Relaxed structures from a DFT study of interstitial H in amorphous In-Ga oxide (In:Ga = 3:1)

They can include metastable forms and reference structures, such as a clean host or a free molecule. Learned potentials proposed many of the starting structures, and made any amorphous part.

A periodic cell (Ga18In54O108), relaxed in r2SCAN:
180
Lattice="13.2593 0 0 0 13.2593 0 0 0 13.2593" pbc="T T T"
O 1.585 7.731 0.138
In 4.933 10.416 0.069
O 9.784 12.408 0.053
In 4.356 1.296 0.341
O 2.104 2.334 0.29
Ga 5.376 4.559 0.358
O 0.222 0.003 0.543
In 3.489 7.081 0.52
In 8.446 10.637 0.541
O 0.252 4.732 0.748
O 11.46 6.827 0.826
In 11.567 11.465 0.844
Ga 1.973 4.048 0.908
O 7.232 4.136 0.897
O 5.384 6.303 0.874
Ga 1.527 11.938 1.062
O 10.145 4.493 1.174
O 8.754 6.752 1.227
O 10.275 9.772 1.216
O 3.113 13.126 1.238
In 6.845 7.625 1.343
O 4.796 3.118 1.404
O 11.706 2.084 1.527
O 0.131 10.644 1.488
O 5.918 0.56 1.584
O 8.67 1.136 1.834
In 6.92 2.332 2.085
Ga 8.454 5.039 2.083
O 4.631 10.588 2.069
In 12.062 5.144 2.273
In 10.4 8.037 2.322
O 7.8 11.282 2.388
In 12.907 0.658 2.481
O 2.589 4.634 2.545
O 3.259 7.455 2.593
In 10.175 2.476 2.844
In 5.864 12.103 2.818
O 11.229 12.529 2.788
Ga 2.849 0.251 3.011
O 1.284 12.474 2.979
O 6.246 8.472 3.071
O 8.444 3.549 3.218
O 0.257 6.45 3.159
In 8.982 12.754 3.181
Ga 2.055 6.242 3.311
In 4.051 3.351 3.498
In 4.183 9.078 3.53
O 2.521 1.933 3.577
O 10.747 6.335 3.566
In 0.145 10.462 3.586
O 11.635 3.739 3.75
O 7.674 5.944 3.741
O 11.706 9.047 3.758
O 6.062 2.501 3.956
O 4.289 12.99 4.018
O 2.013 9.607 4.167
O 5.057 4.971 4.35
O 8.862 8.299 4.259
O 9.912 1.067 4.427
O 7.048 12.881 4.42
O 12.662 1.12 4.488
Ga 7.019 7.642 4.541
In 6.96 4.202 4.916
In 12.444 6.991 4.858
Ga 11.346 12.975 4.891
In 10.172 9.728 5.005
O 9.627 11.73 5.013
Ga 12.596 2.922 5.067
O 2.417 6.214 5.121
O 4.678 10.377 5.096
In 9.349 6.182 5.209
O 12.588 11.572 5.18
O 1.097 3.315 5.307
O 5.204 7.731 5.305
Ga 4.244 6.175 5.435
In 5.832 1.082 5.502
Ga 2.314 1.978 5.641
In 3.453 11.939 5.644
O 4.135 2.373 5.714
O 2.032 0.208 5.941
Ga 1.729 9.116 5.916
O 8.828 4.129 5.953
O 0.012 8.53 5.977
In 9.48 2.079 6.181
O 12.935 5.389 6.191
In 7.768 11.986 6.193
O 7.557 6.804 6.298
O 10.854 6.996 6.373
O 11.45 2.921 6.528
O 7.681 0.857 6.714
In 1.6 4.843 6.725
O 1.915 10.878 6.723
O 11.337 0.093 6.797
In 5.178 9.354 6.845
O 7.24 10.032 6.8
In 0.398 12.539 6.816
O 5.094 12.765 6.764
O 6.411 3.359 6.866
O 3.982 5.377 7.089
O 3.044 8.493 7.054
O 10.388 9.788 7.064
O 2.363 2.913 7.539
In 4.475 3.394 7.62
In 11.458 4.972 7.558
In 11.906 8.453 7.651
Ga 7.153 6.981 8.097
In 10.891 11.703 8.058
O 8.743 11.987 8.149
In 7.95 3.781 8.236
O 9.532 2.067 8.307
O 12.932 11.312 8.348
In 11.705 1.663 8.4
O 5.51 7.885 8.368
O 0.363 0.75 8.492
O 9.594 4.99 8.485
In 3.452 6.933 8.457
In 8.563 9.812 8.484
O 4.394 10.553 8.513
Ga 4.656 12.41 8.499
O 1.65 5.849 8.557
O 0.41 8.752 8.672
In 2.12 10.01 8.666
In 8.078 0.68 8.924
O 12.246 3.606 8.992
O 6.84 5.418 9.045
O 11.713 6.729 9.062
O 8.516 7.771 9.149
O 3.053 12.958 9.149
In 2.164 1.624 9.245
O 5.995 13.256 9.527
O 4.271 2.593 9.556
O 10.44 10.223 9.624
O 7.199 2.512 9.839
In 0.445 7.055 9.771
O 11.226 13.152 9.759
O 2.915 8.456 9.989
O 7.009 9.951 10.03
O 4.133 5.8 10.078
In 9.902 6.151 10.111
In 13.185 12.297 10.204
In 4.963 9.025 10.32
O 1.562 10.841 10.511
Ga 5.516 1.648 10.595
Ga 5.889 5.771 10.593
O 1.634 3.019 10.693
In 12.983 3.951 10.831
In 6.684 11.781 10.944
O 8.349 13.074 10.869
In 2.867 4.567 11.008
O 6.221 7.464 11.144
O 1.269 0.305 11.212
In 10.116 12.034 11.193
O 0.931 5.647 11.258
O 4.734 10.996 11.286
In 2.988 12.297 11.261
In 7.991 8.495 11.359
In 11.209 9.269 11.386
O 13.032 8.258 11.511
O 4.16 0.733 11.641
O 8.707 5.316 11.724
O 9.954 7.557 11.72
O 5.781 4.39 11.798
In 7.73 3.458 11.855
O 11.389 4.993 11.916
O 9.201 10.153 11.866
O 11.995 11.22 11.903
O 12.559 2.253 11.967
In 1.873 9.253 11.983
O 6.437 1.763 12.327
O 9.253 2.179 12.393
O 4.01 8.702 12.534
Ga 0.798 1.402 12.622
In 13.202 6.584 12.932
In 10.989 3.009 13.048
Ga 10.028 5.997 13.019
O 2.504 11.039 13.023
O 6.818 11.908 13.007
In 8.079 0.504 13.072
O 3.262 4.975 13.065
O 6.952 9.164 13.254

A periodic cell (Ga18HIn54O108, charge -1), relaxed in r2SCAN:
181
Lattice="13.2593 0 0 0 13.2593 0 0 0 13.2593" pbc="T T T"
In 4.668 10.252 0.135
O 9.865 12.466 0.112
O 1.587 7.733 0.206
In 4.378 1.299 0.322
O 2.089 2.358 0.28
Ga 5.377 4.54 0.351
O 0.221 0.005 0.544
In 8.506 10.661 0.472
In 3.542 7.146 0.56
O 0.23 4.738 0.763
O 11.443 6.829 0.836
In 11.612 11.457 0.847
Ga 1.962 4.065 0.917
O 7.24 4.111 0.885
O 5.407 6.246 0.91
O 10.314 9.75 1.114
Ga 1.541 11.952 1.06
O 10.124 4.51 1.198
O 8.699 6.78 1.243
H 4.872 8.611 1.178
O 3.099 13.158 1.205
In 6.748 7.732 1.318
O 4.787 3.11 1.406
O 11.707 2.1 1.531
O 0.164 10.64 1.463
O 5.934 0.576 1.575
O 8.681 1.173 1.839
In 6.917 2.347 2.098
Ga 8.407 5.074 2.088
O 4.521 10.759 2.13
In 12.046 5.17 2.294
In 10.354 8.041 2.314
O 7.861 11.287 2.353
In 12.924 0.681 2.483
O 2.551 4.601 2.574
O 3.254 7.407 2.67
In 10.166 2.516 2.84
In 5.918 12.112 2.79
O 11.259 12.533 2.788
Ga 2.89 0.232 2.998
O 1.307 12.473 2.972
O 6.333 8.579 3.131
O 8.426 3.578 3.228
O 0.238 6.447 3.202
In 9.009 12.778 3.154
Ga 2.03 6.214 3.34
In 4.041 3.337 3.498
In 4.219 9.088 3.475
O 2.522 1.907 3.567
O 10.754 6.356 3.596
In 0.166 10.464 3.564
O 11.727 9.07 3.675
O 11.625 3.751 3.758
O 7.671 5.958 3.778
O 6.064 2.487 3.968
O 4.325 13.017 4.035
O 8.917 8.309 4.242
O 1.995 9.597 4.156
O 5.052 4.952 4.342
O 9.921 1.094 4.42
O 7.072 12.87 4.411
O 12.668 1.131 4.49
Ga 7.047 7.668 4.559
In 6.956 4.2 4.923
In 12.432 6.992 4.914
In 10.225 9.787 4.907
Ga 11.357 12.987 4.883
O 9.642 11.774 4.98
Ga 12.589 2.944 5.076
O 2.399 6.156 5.15
O 4.658 10.356 5.092
In 9.357 6.194 5.228
O 12.59 11.568 5.154
O 1.103 3.289 5.292
O 5.213 7.708 5.293
Ga 4.236 6.167 5.415
In 5.819 1.043 5.488
Ga 2.316 1.954 5.628
In 3.452 11.923 5.627
O 4.132 2.357 5.707
O 2.031 0.189 5.938
Ga 1.683 9.101 5.898
O 8.825 4.133 5.972
O 13.207 8.555 6.014
In 9.462 2.081 6.178
O 12.905 5.314 6.16
In 7.8 11.956 6.182
O 7.581 6.844 6.312
O 10.847 6.958 6.449
O 11.439 2.896 6.53
O 7.685 0.803 6.723
In 1.582 4.803 6.72
O 1.908 10.866 6.71
O 11.373 0.052 6.803
In 5.149 9.329 6.83
O 7.215 10.026 6.78
In 0.395 12.524 6.801
O 5.078 12.744 6.773
O 6.424 3.32 6.861
O 10.328 9.831 6.935
O 3.025 8.464 6.995
O 4.017 5.357 7.075
O 2.359 2.888 7.531
In 4.477 3.376 7.605
In 11.45 4.972 7.581
In 11.78 8.504 7.774
Ga 7.125 6.957 8.101
In 10.907 11.636 8.056
In 7.944 3.764 8.247
O 8.784 11.92 8.184
O 9.539 2.027 8.299
O 12.953 11.297 8.342
In 11.716 1.641 8.371
In 3.439 6.903 8.415
O 5.492 7.867 8.351
In 8.57 9.745 8.427
O 0.379 0.729 8.517
O 9.596 4.941 8.542
O 1.638 5.804 8.542
O 4.384 10.521 8.538
Ga 4.669 12.376 8.511
In 2.083 9.979 8.637
O 0.373 8.738 8.665
In 8.082 0.644 8.917
O 12.256 3.574 8.985
O 6.811 5.391 9.037
O 11.731 6.654 9.099
O 8.498 7.727 9.146
O 3.063 12.932 9.159
In 2.196 1.615 9.256
O 10.661 9.754 9.366
O 4.293 2.514 9.505
O 6.016 13.198 9.549
In 0.468 7.047 9.75
O 11.239 13.1 9.73
O 7.205 2.49 9.837
O 2.856 8.396 9.866
O 4.119 5.752 10.04
O 7.008 9.937 9.983
In 9.923 6.133 10.147
In 13.232 12.299 10.181
In 4.914 9.015 10.306
O 1.587 10.826 10.506
Ga 5.532 1.614 10.581
Ga 5.863 5.775 10.588
O 1.642 3.029 10.687
In 12.975 3.948 10.822
O 8.371 13.117 10.865
In 2.836 4.606 11.049
In 6.747 11.73 10.987
O 6.208 7.466 11.124
O 1.3 0.287 11.233
O 0.909 5.654 11.268
In 8.008 8.504 11.306
In 11.215 9.291 11.343
In 10.18 12.219 11.299
In 3.026 12.268 11.261
O 4.785 10.986 11.385
O 13.04 8.258 11.526
O 4.157 0.732 11.63
O 8.696 5.327 11.744
O 9.946 7.58 11.737
O 9.271 10.282 11.668
O 5.77 4.387 11.789
In 7.725 3.465 11.85
O 11.372 4.985 11.92
O 12.026 11.243 11.852
O 12.551 2.242 11.962
In 1.785 9.212 11.955
O 6.422 1.782 12.322
O 3.86 8.634 12.272
O 9.266 2.192 12.388
Ga 0.803 1.406 12.617
Ga 9.992 6.024 13.046
In 13.209 6.596 12.963
O 2.502 10.99 13.041
O 6.966 11.987 13.011
In 8.074 0.546 13.089
In 10.996 3.043 13.058
O 3.247 5.004 13.089
O 7.122 9.164 13.155

A periodic cell (Ga18HIn54O108, charge -1), relaxed in HSE06:
181
Lattice="13.2593 0 0 0 13.2593 0 0 0 13.2593" pbc="T T T"
O 9.896 12.462 0.088
O 1.562 7.723 0.179
In 4.56 10.244 0.151
In 4.361 1.31 0.331
O 2.095 2.374 0.267
Ga 5.422 4.554 0.351
O 0.223 0.022 0.546
In 8.507 10.674 0.473
In 3.515 7.145 0.554
O 0.241 4.76 0.796
O 11.441 6.842 0.835
In 11.589 11.421 0.845
Ga 1.966 4.078 0.913
O 7.247 4.11 0.901
O 5.392 6.267 0.882
Ga 1.524 11.975 1.07
O 10.137 4.523 1.207
O 8.695 6.772 1.247
H 4.855 8.618 1.164
O 10.286 9.756 1.15
O 3.091 13.169 1.215
In 6.749 7.73 1.302
O 4.79 3.13 1.38
O 11.673 2.083 1.537
O 0.143 10.67 1.484
O 5.888 0.603 1.599
O 8.669 1.159 1.836
In 6.924 2.34 2.093
Ga 8.425 5.069 2.088
O 4.537 10.749 2.137
In 12.047 5.184 2.305
In 10.356 8.036 2.317
O 7.85 11.312 2.339
In 12.874 0.65 2.468
O 2.572 4.606 2.566
O 3.23 7.421 2.662
In 5.916 12.127 2.763
O 11.231 12.519 2.784
In 10.166 2.51 2.859
Ga 2.884 0.239 3.008
O 1.295 12.504 2.965
O 6.312 8.528 3.121
O 8.431 3.563 3.216
O 0.243 6.425 3.242
In 9.005 12.776 3.155
Ga 2.038 6.204 3.35
In 4.071 3.354 3.47
In 4.225 9.077 3.471
O 2.591 1.921 3.599
O 10.762 6.367 3.606
In 0.143 10.457 3.57
O 11.64 3.746 3.747
O 11.701 9.088 3.68
O 7.684 5.935 3.791
O 6.07 2.48 3.964
O 4.311 12.982 4.036
O 8.903 8.303 4.24
O 1.957 9.597 4.16
O 9.905 1.089 4.431
O 5.066 4.932 4.366
O 7.059 12.845 4.41
O 12.638 1.126 4.459
Ga 7.042 7.638 4.553
In 6.97 4.178 4.924
In 12.435 6.965 4.937
In 10.195 9.773 4.907
Ga 11.352 12.979 4.886
O 9.635 11.764 4.973
Ga 12.589 2.922 5.067
O 4.601 10.316 5.108
O 12.607 11.584 5.147
O 2.424 6.112 5.152
In 9.355 6.194 5.229
O 1.096 3.259 5.321
O 5.222 7.691 5.307
Ga 4.253 6.149 5.439
In 5.802 0.999 5.458
Ga 2.348 1.953 5.638
In 3.443 11.914 5.636
O 4.171 2.317 5.757
O 2.029 0.187 5.933
O 8.843 4.129 5.947
Ga 1.674 9.109 5.901
O 13.206 8.53 6.02
In 9.455 2.092 6.177
O 12.911 5.31 6.199
In 7.814 11.967 6.181
O 7.594 6.854 6.314
O 10.846 6.941 6.444
O 11.442 2.882 6.523
O 7.663 0.806 6.716
In 1.585 4.792 6.725
O 1.908 10.863 6.727
O 11.397 0.032 6.804
In 5.141 9.329 6.837
O 7.201 10.061 6.802
In 0.401 12.525 6.802
O 5.058 12.727 6.774
O 6.443 3.391 6.879
O 10.338 9.829 6.926
O 3.01 8.459 6.999
O 4.031 5.356 7.099
O 2.382 2.903 7.53
In 4.5 3.373 7.609
In 11.446 4.947 7.59
In 11.772 8.494 7.754
Ga 7.116 6.971 8.093
In 10.925 11.626 8.054
O 8.81 11.93 8.161
O 9.544 2.007 8.278
In 7.941 3.775 8.263
O 5.488 7.876 8.346
O 12.966 11.314 8.348
In 11.72 1.626 8.356
In 3.437 6.905 8.419
In 8.56 9.774 8.43
O 0.389 0.74 8.512
O 9.596 4.931 8.537
O 1.634 5.825 8.529
Ga 4.672 12.376 8.516
In 2.068 9.96 8.64
O 4.387 10.522 8.553
O 0.348 8.737 8.673
In 8.089 0.64 8.907
O 12.225 3.553 8.998
O 6.843 5.422 9.066
O 11.701 6.655 9.089
O 8.484 7.758 9.134
In 2.207 1.629 9.24
O 3.082 12.953 9.18
O 10.65 9.76 9.35
O 4.321 2.483 9.485
O 6.026 13.188 9.556
In 0.431 7.034 9.726
O 11.258 13.083 9.733
O 7.228 2.489 9.827
O 2.873 8.404 9.852
O 4.114 5.743 10.04
O 7.019 9.97 10.003
In 9.862 6.182 10.099
In 13.242 12.301 10.182
In 4.906 9.041 10.309
O 1.6 10.825 10.504
Ga 5.543 1.604 10.585
O 1.649 3.052 10.649
Ga 5.855 5.802 10.589
In 12.965 3.929 10.818
O 8.398 13.105 10.837
In 2.796 4.647 11.049
In 6.741 11.752 11.01
O 6.202 7.501 11.108
O 1.3 0.28 11.242
O 0.875 5.65 11.241
In 8.003 8.534 11.313
In 11.218 9.28 11.307
In 10.191 12.193 11.285
In 3.028 12.277 11.258
O 4.787 10.991 11.428
O 13.029 8.246 11.509
O 4.184 0.718 11.654
O 8.743 5.304 11.722
O 9.938 7.579 11.71
O 9.296 10.271 11.677
In 7.742 3.466 11.824
O 5.814 4.421 11.795
O 12.029 11.215 11.842
In 1.755 9.21 11.946
O 12.569 2.26 11.988
O 11.42 4.977 11.979
O 6.457 1.789 12.305
O 3.815 8.636 12.267
O 9.288 2.221 12.389
Ga 0.81 1.406 12.623
In 13.191 6.576 12.947
Ga 10.012 6.017 13.031
O 2.467 10.997 13.045
O 7.028 12.036 13.005
In 8.136 0.568 13.058
In 11.012 3.057 13.076
O 3.214 5.031 13.071
O 7.169 9.154 13.167

A periodic cell (Ga18HIn54O108, charge +1), relaxed in r2SCAN:
181
Lattice="13.2593 0 0 0 13.2593 0 0 0 13.2593" pbc="T T T"
O 9.976 12.374 0.003
O 1.55 7.703 0.131
In 4.786 10.358 0.099
O 1.946 2.315 0.348
Ga 5.351 4.551 0.323
In 3.927 1.398 0.47
In 3.443 7.043 0.517
In 8.455 10.654 0.548
O 0.162 13.179 0.551
O 0.178 4.711 0.744
O 7.208 4.097 0.844
O 5.363 6.298 0.805
O 11.431 6.854 0.833
In 11.625 11.391 0.841
Ga 1.906 4.076 0.911
Ga 1.488 11.864 1.093
O 10.122 4.521 1.184
O 8.703 6.754 1.193
In 6.802 7.655 1.265
O 10.251 9.777 1.256
O 2.993 13.052 1.328
O 5.719 0.636 1.441
O 4.728 3.154 1.383
O 11.656 2.039 1.509
O 0.149 10.55 1.515
O 8.635 1.106 1.807
In 6.872 2.293 2.036
Ga 8.412 5.035 2.056
O 4.621 10.608 2.086
In 12.035 5.178 2.299
In 10.349 8.037 2.346
O 7.762 11.301 2.384
In 12.853 0.628 2.482
O 2.551 4.638 2.54
O 3.256 7.453 2.586
In 5.842 12.187 2.732
In 10.143 2.48 2.835
O 11.214 12.486 2.815
O 6.221 8.432 3.03
O 1.185 12.423 3.031
Ga 2.748 0.179 3.124
O 8.394 3.522 3.167
O 0.247 6.462 3.169
In 8.973 12.735 3.193
Ga 2.045 6.255 3.318
O 2.496 1.918 3.549
In 4.021 3.348 3.502
In 4.19 9.076 3.538
O 10.729 6.334 3.579
In 0.126 10.425 3.637
O 11.625 3.722 3.731
O 7.675 5.918 3.725
O 11.677 9.038 3.779
O 6.031 2.477 3.913
O 4.274 12.966 4.014
O 8.839 8.29 4.229
O 2.03 9.599 4.169
O 5.057 4.953 4.34
O 9.899 1.062 4.403
O 7.021 12.91 4.391
O 12.655 1.101 4.492
Ga 7.011 7.613 4.498
In 6.963 4.167 4.881
In 12.432 7.016 4.862
Ga 11.333 12.959 4.887
Ga 12.586 2.901 5.048
In 10.128 9.712 5.016
O 9.598 11.718 5.024
O 2.427 6.206 5.123
O 4.696 10.353 5.118
In 9.341 6.156 5.221
O 12.56 11.556 5.223
O 1.081 3.321 5.298
O 5.216 7.718 5.29
Ga 4.256 6.164 5.425
In 5.845 1.103 5.512
Ga 2.296 1.981 5.64
O 4.121 2.37 5.687
In 3.507 11.927 5.677
O 2.05 0.193 5.893
O 8.824 4.093 5.926
Ga 1.761 9.107 5.917
O 0.027 8.566 5.956
In 9.503 2.041 6.186
O 12.952 5.446 6.229
In 7.733 11.981 6.177
O 7.555 6.783 6.284
O 10.843 7.015 6.361
O 11.456 2.928 6.52
O 7.692 0.84 6.715
In 1.601 4.845 6.722
O 1.956 10.873 6.734
O 11.269 0.129 6.784
O 6.413 3.308 6.848
In 5.203 9.325 6.849
O 7.248 10.02 6.79
In 0.432 12.508 6.794
O 5.132 12.769 6.794
O 4.005 5.374 7.085
O 3.068 8.475 7.059
O 10.385 9.779 7.066
O 2.357 2.905 7.515
In 11.454 4.963 7.546
In 4.472 3.387 7.588
In 11.929 8.468 7.634
In 10.893 11.703 8.012
Ga 7.167 6.958 8.085
O 8.744 11.974 8.13
In 7.95 3.753 8.225
O 9.521 2.083 8.317
O 12.929 11.282 8.309
In 11.72 1.643 8.392
O 5.534 7.871 8.379
O 0.395 0.722 8.457
O 9.583 4.996 8.456
In 3.487 6.918 8.465
In 8.56 9.816 8.476
O 4.428 10.539 8.542
Ga 4.702 12.388 8.53
O 1.702 5.793 8.598
O 0.445 8.726 8.652
In 2.163 9.978 8.662
In 8.102 0.66 8.921
O 12.238 3.59 8.98
O 6.856 5.395 9.044
O 11.713 6.733 9.044
O 8.514 7.774 9.143
In 2.17 1.622 9.225
O 3.117 12.977 9.199
O 4.265 2.559 9.509
O 10.446 10.223 9.614
O 6.023 13.235 9.585
In 0.447 7.022 9.739
O 11.285 13.135 9.726
O 7.185 2.5 9.892
O 2.949 8.439 9.983
O 7.018 9.972 10.048
O 4.162 5.788 10.092
In 9.887 6.179 10.07
In 13.23 12.25 10.167
In 4.989 9.033 10.336
O 1.623 10.84 10.493
Ga 5.493 1.633 10.55
Ga 5.913 5.749 10.599
O 1.637 3.002 10.683
In 12.981 3.929 10.809
O 8.474 13.062 10.827
In 2.82 4.597 10.956
In 6.769 11.792 11.026
In 10.201 11.955 11.129
O 1.278 0.277 11.231
O 6.244 7.445 11.162
O 0.907 5.628 11.251
In 11.237 9.233 11.349
In 3.03 12.32 11.284
In 7.999 8.508 11.355
O 4.792 11.033 11.366
O 13.056 8.231 11.474
O 8.711 5.36 11.703
O 9.967 7.561 11.697
O 4.186 0.817 11.75
In 7.777 3.507 11.846
O 5.795 4.314 11.774
O 12.524 2.233 11.941
O 11.415 5.026 11.93
O 9.225 10.137 11.882
O 12.078 11.142 11.859
In 1.846 9.222 11.954
O 6.601 1.589 12.277
O 9.336 2.285 12.351
O 3.973 8.651 12.505
Ga 0.689 1.322 12.627
In 13.156 6.569 12.912
In 8.45 0.51 13.001
H 6.133 1.079 12.979
O 3.208 4.937 13.04
Ga 10.013 6.038 13.014
O 2.499 11.006 13.026
O 7.045 12.084 13.031
In 11.059 3.111 13.077
O 6.898 9.243 13.226

A periodic cell (Ga18HIn54O108, charge +1), relaxed in HSE06:
181
Lattice="13.2593 0 0 0 13.2593 0 0 0 13.2593" pbc="T T T"
O 1.54 7.691 0.097
In 4.732 10.338 0.103
O 1.97 2.332 0.331
Ga 5.383 4.565 0.333
In 3.943 1.405 0.462
In 3.427 7.043 0.531
In 8.448 10.658 0.547
O 0.172 13.199 0.554
O 0.2 4.737 0.779
O 5.357 6.313 0.803
O 11.428 6.865 0.825
In 11.602 11.358 0.837
Ga 1.917 4.083 0.92
O 7.214 4.091 0.857
Ga 1.482 11.887 1.09
O 10.132 4.534 1.185
O 8.694 6.749 1.191
In 6.806 7.655 1.271
O 10.224 9.781 1.285
O 2.998 13.074 1.322
O 5.724 0.654 1.445
O 4.731 3.166 1.368
O 11.63 2.034 1.521
O 0.133 10.582 1.522
O 8.637 1.098 1.816
In 6.89 2.291 2.044
Ga 8.428 5.032 2.053
O 4.648 10.598 2.083
In 12.033 5.182 2.3
In 10.361 8.034 2.345
O 7.759 11.329 2.366
In 12.815 0.602 2.467
O 2.574 4.639 2.543
O 3.233 7.461 2.591
In 5.845 12.197 2.711
O 11.193 12.477 2.809
In 10.147 2.473 2.862
O 6.212 8.407 3.034
O 1.189 12.446 3.013
Ga 2.752 0.192 3.117
O 8.404 3.517 3.158
O 0.25 6.434 3.2
In 8.978 12.731 3.193
Ga 2.049 6.239 3.334
In 4.051 3.357 3.488
In 4.191 9.07 3.535
O 2.551 1.928 3.575
O 10.734 6.343 3.574
In 0.122 10.426 3.628
O 11.631 3.723 3.726
O 7.682 5.908 3.732
O 11.675 9.043 3.782
O 6.044 2.473 3.917
O 4.267 12.94 4.004
O 8.838 8.292 4.238
O 2.001 9.596 4.17
O 9.886 1.054 4.428
O 5.065 4.936 4.369
O 7.014 12.883 4.391
O 12.625 1.101 4.458
Ga 7.01 7.6 4.501
In 6.972 4.16 4.888
In 12.433 6.987 4.872
Ga 11.337 12.95 4.893
Ga 12.582 2.888 5.042
In 10.134 9.699 5.02
O 9.604 11.702 5.015
O 2.441 6.164 5.132
O 4.633 10.328 5.13
In 9.338 6.163 5.209
O 12.585 11.562 5.204
O 1.072 3.295 5.319
O 5.215 7.711 5.296
Ga 4.266 6.153 5.447
In 5.827 1.057 5.483
Ga 2.32 1.981 5.643
O 4.153 2.341 5.719
In 3.484 11.928 5.675
O 2.037 0.195 5.888
O 8.84 4.104 5.894
Ga 1.749 9.118 5.919
O 0.033 8.521 5.967
In 9.473 2.072 6.179
O 12.936 5.421 6.25
In 7.763 11.99 6.169
O 7.562 6.796 6.282
O 10.841 7.002 6.344
O 11.448 2.902 6.514
O 7.663 0.843 6.706
In 1.591 4.837 6.725
O 1.948 10.873 6.747
O 11.34 0.081 6.795
In 5.186 9.333 6.848
O 7.225 10.06 6.811
In 0.425 12.518 6.801
O 5.088 12.765 6.79
O 6.435 3.378 6.867
O 4.019 5.382 7.108
O 3.046 8.479 7.069
O 10.403 9.772 7.067
O 2.378 2.925 7.507
In 4.489 3.392 7.58
In 11.447 4.922 7.557
In 11.92 8.428 7.61
In 10.922 11.681 8.032
Ga 7.15 6.973 8.072
O 8.778 11.986 8.102
O 9.518 2.06 8.29
In 7.939 3.759 8.256
O 12.957 11.302 8.335
In 11.725 1.62 8.375
O 5.522 7.883 8.364
O 0.411 0.74 8.458
O 9.582 4.973 8.457
In 3.471 6.924 8.469
In 8.55 9.843 8.473
Ga 4.694 12.389 8.529
O 1.679 5.831 8.572
O 4.426 10.54 8.551
O 0.403 8.727 8.668
In 2.127 9.964 8.666
In 8.109 0.65 8.909
O 12.216 3.559 8.99
O 11.68 6.72 9.031
O 6.882 5.43 9.072
O 8.496 7.803 9.118
In 2.187 1.638 9.206
O 3.128 12.994 9.222
O 4.293 2.52 9.47
O 10.421 10.235 9.62
O 6.033 13.221 9.579
In 0.403 7.013 9.727
O 11.302 13.124 9.735
O 7.201 2.498 9.889
In 9.822 6.221 10.023
O 2.963 8.454 9.979
O 4.147 5.768 10.081
O 7.029 10.002 10.057
In 13.239 12.256 10.185
In 4.992 9.071 10.297
Ga 5.5 1.615 10.535
O 1.632 10.834 10.502
O 1.647 3.026 10.646
Ga 5.895 5.779 10.598
In 12.97 3.908 10.806
O 8.486 13.055 10.807
In 2.783 4.638 10.978
In 6.767 11.811 11.04
O 6.233 7.485 11.13
In 10.202 11.949 11.13
O 1.281 0.267 11.249
O 0.873 5.622 11.227
In 11.229 9.224 11.327
In 3.034 12.322 11.284
In 7.984 8.539 11.366
O 4.799 11.032 11.39
O 13.033 8.214 11.465
O 8.754 5.331 11.681
O 9.947 7.559 11.668
O 4.206 0.805 11.758
In 7.783 3.507 11.836
O 5.828 4.356 11.786
In 1.846 9.216 11.95
O 9.238 10.128 11.9
O 12.065 11.121 11.856
O 12.544 2.251 11.975
O 11.454 5.004 11.985
O 6.613 1.593 12.256
O 9.332 2.294 12.372
O 3.947 8.642 12.523
Ga 0.706 1.328 12.635
In 13.147 6.555 12.905
In 8.475 0.515 13.003
H 6.149 1.095 12.959
O 3.188 4.964 13.039
Ga 10.029 6.028 12.996
O 2.491 11.009 13.032
O 7.09 12.113 13.021
In 11.058 3.108 13.093
O 6.905 9.239 13.238
O 9.992 12.376 13.251
